Relaxed surfaces of Zr3As2 (Pnma)

Miller indices refer to the conventional cell with roughly a = 10.6 Å, b = 3.8 Å, c = 10.1 Å. A slab's termination, or an adsorbate's site, needn't be the most stable one. Unless it was free, the lattice is the bulk crystal's, which may come from another functional.

A (013) slab (40 As and 60 Zr atoms), relaxed in r2SCAN:
100
Lattice="10.5902 0 0 0 15.1772 0 0 0 26.3374" pbc="T T F"
As 5.343 3.593 7.437
As 10.543 11.182 7.437
As 8.777 6.317 7.495
As 7.108 13.906 7.495
Zr 5.77 1.015 8.021
Zr 10.115 8.604 8.021
Zr 8.027 3.69 8.076
Zr 3.949 5.779 8.092
Zr 7.858 11.279 8.076
Zr 1.346 13.367 8.092
Zr 9.061 0.564 8.274
Zr 6.824 8.153 8.274
As 0.118 2.716 8.355
As 5.177 10.304 8.355
As 3.267 0.104 8.649
Zr 0.494 5.388 8.586
As 2.028 7.692 8.649
Zr 4.801 12.977 8.586
Zr 2.966 2.962 8.652
Zr 2.33 10.551 8.652
As 7.346 1.541 10.094
As 5.618 6.51 10.066
As 8.539 9.129 10.094
As 10.268 14.099 10.066
Zr 5.745 3.778 10.325
Zr 8.314 6.296 10.297
Zr 10.14 11.367 10.325
Zr 7.571 13.884 10.297
Zr 1.295 1.064 10.403
Zr 4 8.653 10.403
Zr 9.313 3.351 10.75
Zr 6.573 10.94 10.75
Zr 4.792 0.655 10.997
Zr 3.029 5.696 10.996
Zr 0.503 8.244 10.997
Zr 2.266 13.284 10.996
As 0.29 5.544 11.228
As 5.005 13.132 11.228
As 3.228 2.876 11.345
As 2.067 10.465 11.345
As 7.358 4.302 12.539
As 8.528 11.89 12.539
As 10.328 1.668 12.597
As 5.558 9.257 12.597
Zr 5.764 6.541 12.823
Zr 10.121 14.13 12.823
Zr 7.588 1.542 12.858
Zr 8.297 9.13 12.858
Zr 1.312 3.843 13.04
Zr 3.983 11.432 13.04
Zr 9.278 6.171 13.297
Zr 6.608 13.76 13.297
Zr 2.293 0.884 13.479
Zr 4.826 3.473 13.514
Zr 3.002 8.472 13.479
Zr 0.469 11.061 13.514
As 5.032 0.757 13.74
As 0.263 8.346 13.74
As 3.233 5.712 13.798
As 2.062 13.301 13.798
As 7.362 7.138 14.992
As 8.523 14.727 14.992
As 10.3 4.47 15.109
As 5.586 12.059 15.109
Zr 10.088 1.77 15.34
Zr 7.562 4.318 15.341
Zr 5.798 9.359 15.34
Zr 8.324 11.907 15.341
Zr 1.278 6.663 15.587
Zr 4.017 14.252 15.587
Zr 6.59 1.361 15.935
Zr 9.295 8.95 15.935
Zr 2.276 3.718 16.041
Zr 4.845 6.236 16.013
Zr 3.019 11.307 16.041
Zr 0.45 13.824 16.013
As 2.051 0.885 16.244
As 3.244 8.473 16.244
As 4.972 3.504 16.272
As 0.323 11.092 16.272
As 8.562 2.322 17.689
Zr 7.625 7.052 17.685
As 7.323 9.91 17.689
Zr 8.261 14.64 17.685
Zr 10.096 4.626 17.751
Zr 5.789 12.214 17.751
As 10.472 7.298 17.982
As 5.414 14.887 17.982
Zr 3.766 1.861 18.063
Zr 1.529 9.45 18.063
Zr 6.641 4.235 18.245
Zr 9.244 11.824 18.245
Zr 0.475 1.41 18.317
Zr 2.563 6.324 18.261
Zr 4.82 8.999 18.317
Zr 2.732 13.913 18.261
As 1.813 3.697 18.843
As 3.482 11.285 18.843
As 5.248 6.421 18.901
As 0.048 14.009 18.901

A (100) slab (8 As and 12 Zr atoms), relaxed in r2SCAN:
20
Lattice="3.763 0 0 0 10.1441 0 0 0 24.8578" pbc="T T F"
Zr 2.822 1.923 7.736
As 0.941 0.055 7.875
Zr 0.941 4.32 8.528
As 0.941 6.916 9.36
Zr 2.822 8.932 9.401
As 2.822 3.25 10.115
Zr 0.941 1.294 10.4
Zr 2.822 5.79 10.961
As 2.822 0.01 11.947
Zr 0.941 8.085 11.998
Zr 2.822 3.013 12.859
As 0.941 5.082 12.911
Zr 0.941 0.718 13.897
Zr 2.822 6.366 14.457
As 0.941 8.322 14.743
As 2.822 1.844 15.498
Zr 0.941 3.86 15.456
Zr 2.822 9.392 16.329
As 2.822 5.127 16.983
Zr 0.941 6.995 17.122

A (201) slab (24 As and 36 Zr atoms), relaxed in r2SCAN:
60
Lattice="3.763 0 0 0 22.8859 0 0 0 28.7321" pbc="T T F"
As 0.941 15.318 7.863
Zr 2.822 3.207 7.956
As 0.941 19.043 7.99
As 0.941 5.032 8.459
Zr 0.941 7.765 8.733
Zr 2.822 13.616 8.725
Zr 2.822 17.127 8.699
Zr 2.822 20.754 8.769
As 2.822 0.851 9.086
Zr 2.822 10.261 9.137
As 0.941 12.053 10.082
Zr 0.941 2.761 10.358
Zr 2.822 5.316 10.424
As 2.822 7.997 10.672
Zr 0.941 15.111 10.711
Zr 0.941 22.427 10.662
Zr 0.941 18.871 10.801
As 2.822 17.02 11.547
As 2.822 20.708 11.524
Zr 0.941 9.721 11.774
Zr 2.822 12.414 12.105
As 0.941 5.01 12.473
As 0.941 1.324 12.684
Zr 2.822 6.97 13.226
As 0.941 14.057 13.217
Zr 2.822 3.18 13.397
Zr 0.941 16.737 13.578
Zr 2.822 22.473 13.595
As 2.822 10.111 13.753
Zr 2.822 19.243 13.801
Zr 0.941 11.827 14.931
As 0.941 20.96 14.979
Zr 0.941 8.598 15.137
Zr 2.822 14.333 15.154
Zr 0.941 5.005 15.335
Zr 0.941 1.215 15.506
As 2.822 17.013 15.515
As 2.822 6.86 16.048
As 2.822 3.175 16.259
Zr 0.941 18.656 16.627
Zr 2.822 21.35 16.958
As 0.941 10.362 17.208
As 0.941 14.05 17.185
Zr 2.822 12.199 17.931
Zr 2.822 15.959 18.021
As 0.941 0.188 18.06
Zr 2.822 8.644 18.07
Zr 0.941 2.868 18.308
Zr 2.822 5.424 18.374
As 2.822 19.017 18.65
As 0.941 7.333 19.646
Zr 0.941 20.809 19.595
Zr 2.822 0.419 19.999
Zr 0.941 10.316 19.963
Zr 0.941 13.943 20.033
Zr 0.941 17.454 20.007
As 2.822 3.152 20.273
As 2.822 12.028 20.742
Zr 0.941 4.977 20.776
As 2.822 15.752 20.869

A (001) slab (16 As and 24 Zr atoms), relaxed in r2SCAN:
40
Lattice="3.763 0 0 0 10.5902 0 0 0 35.2623" pbc="T T F"
As 0.941 7.329 7.694
Zr 2.822 9.166 8.14
Zr 2.822 5.772 8.874
As 0.941 0.299 9.13
Zr 0.941 2.97 9.675
Zr 0.941 8.344 10.483
As 0.941 5.598 10.795
Zr 2.822 0.462 11.185
Zr 2.822 3.974 11.866
As 0.941 2.026 12.506
As 2.822 8.55 12.579
Zr 0.941 6.626 13.274
Zr 0.941 10.127 13.827
As 2.822 5.002 14.381
Zr 2.822 2.274 14.601
Zr 2.822 7.585 15.571
As 2.822 10.3 15.815
Zr 0.941 4.825 16.354
Zr 0.941 1.329 16.939
As 2.822 3.244 17.619
As 0.941 7.346 17.643
Zr 2.822 9.261 18.323
Zr 2.822 5.765 18.908
As 0.941 0.29 19.448
Zr 0.941 3.005 19.692
Zr 0.941 8.316 20.661
As 0.941 5.588 20.881
Zr 2.822 0.464 21.435
Zr 2.822 3.965 21.988
As 0.941 2.04 22.683
As 2.822 8.564 22.756
Zr 0.941 6.616 23.396
Zr 0.941 10.128 24.078
As 2.822 4.993 24.468
Zr 2.822 2.246 24.779
Zr 2.822 7.62 25.587
As 2.822 10.291 26.132
Zr 0.941 4.818 26.388
Zr 0.941 1.425 27.122
As 2.822 3.261 27.568
